Relaxed surfaces of CuAsTe (Pnma)

Miller indices refer to the conventional cell with roughly a = 12.3 Å, b = 4.2 Å, c = 5.8 Å. A slab's termination, or an adsorbate's site, needn't be the most stable one. Unless it was free, the lattice is the bulk crystal's, which may come from another functional.

A (100) slab with H added as an adsorbate (As8Cu8HTe8), relaxed in RPBE with the first 16 atoms held:
25
Lattice="4.3243 5.84 0 -4.3243 5.84 0 0 0 24.6784" pbc="T T F"
Te -3.243 6.697 5.804
Te 1.081 6.697 5.804
Cu -1.081 5.509 6.39
Cu 3.243 5.509 6.39
As -1.081 3.557 7.747
As -1.081 9.397 7.747
As 1.081 2.108 8.129
As 1.081 7.948 8.129
Te -1.081 4.953 10.014
Te 3.243 4.953 10.014
Cu -3.243 6.39 9.99
Cu 1.081 6.39 9.99
Te 1.081 2.033 12.164
Cu -1.081 3.47 12.189
Te 1.081 7.873 12.164
Cu -1.081 9.31 12.189
As -1.502 4.817 14.148
As 3.283 5.042 14.07
H -0.042 5.788 14.29
As -3.318 6.519 14.497
As 1.429 6.693 14.493
Cu 1.049 2.643 15.877
Cu 1.106 8.531 15.949
Te -1.099 9.694 16.451
Te -1.07 3.884 16.575

A (100) slab with H added as an adsorbate (As8Cu8HTe8), relaxed in RPBE with the first 16 atoms held:
25
Lattice="4.3243 5.84 0 -4.3243 5.84 0 0 0 24.6784" pbc="T T F"
Te -3.243 6.697 5.804
Te 1.081 6.697 5.804
Cu -1.081 5.509 6.39
Cu 3.243 5.509 6.39
As -1.081 3.557 7.747
As -1.081 9.397 7.747
As 1.081 2.108 8.129
As 1.081 7.948 8.129
Te -1.081 4.953 10.014
Te 3.243 4.953 10.014
Cu -3.243 6.39 9.99
Cu 1.081 6.39 9.99
Te 1.081 2.033 12.164
Cu -1.081 3.47 12.189
Te 1.081 7.873 12.164
Cu -1.081 9.31 12.189
As -1.193 5.13 14.076
As 2.575 4.69 14.247
H 1.258 3.814 14.381
As -3.257 6.511 14.435
As 0.875 6.632 14.521
Cu 1.102 2.584 15.857
Cu 1.031 8.574 15.915
Te -1.074 3.859 16.409
Te -1.114 9.688 16.695

A (100) slab with H added as an adsorbate (As8Cu8HTe8), relaxed in RPBE with the first 16 atoms held:
25
Lattice="4.3243 5.84 0 -4.3243 5.84 0 0 0 24.6784" pbc="T T F"
Te -3.243 6.697 5.804
Te 1.081 6.697 5.804
Cu -1.081 5.509 6.39
Cu 3.243 5.509 6.39
As -1.081 3.557 7.747
As -1.081 9.397 7.747
As 1.081 2.108 8.129
As 1.081 7.948 8.129
Te -1.081 4.953 10.014
Te 3.243 4.953 10.014
Cu -3.243 6.39 9.99
Cu 1.081 6.39 9.99
Te 1.081 2.033 12.164
Cu -1.081 3.47 12.189
Te 1.081 7.873 12.164
Cu -1.081 9.31 12.189
As -1.122 4.946 14.145
As 3.285 4.947 14.144
As 1.081 6.418 14.42
As -3.242 6.226 14.921
Cu 1.081 2.559 15.745
Cu 1.08 8.305 15.829
H -3.243 5.419 16.254
Te -1.065 3.628 16.427
Te -1.098 9.47 16.426
